Relaxed crystal structures

Cs2LiScCl6 (R-3m), relaxed in r2SCAN:
{"group": "R-3m", "cell": {"a": 7.316, "c": 36.009}, "sites": [["Cs", "6c", 0, 0, 0.1262], ["Cs", "6c", 0, 0, 0.2892], ["Li", "6c", 0, 0, 0.4108], ["Sc", "3a", 0, 0, 0], ["Sc", "3b", 0, 0, 0.5], ["Cl", "18h", 0.1568, 0.8432, 0.4585], ["Cl", "18h", 0.1615, 0.8385, 0.0398]]}
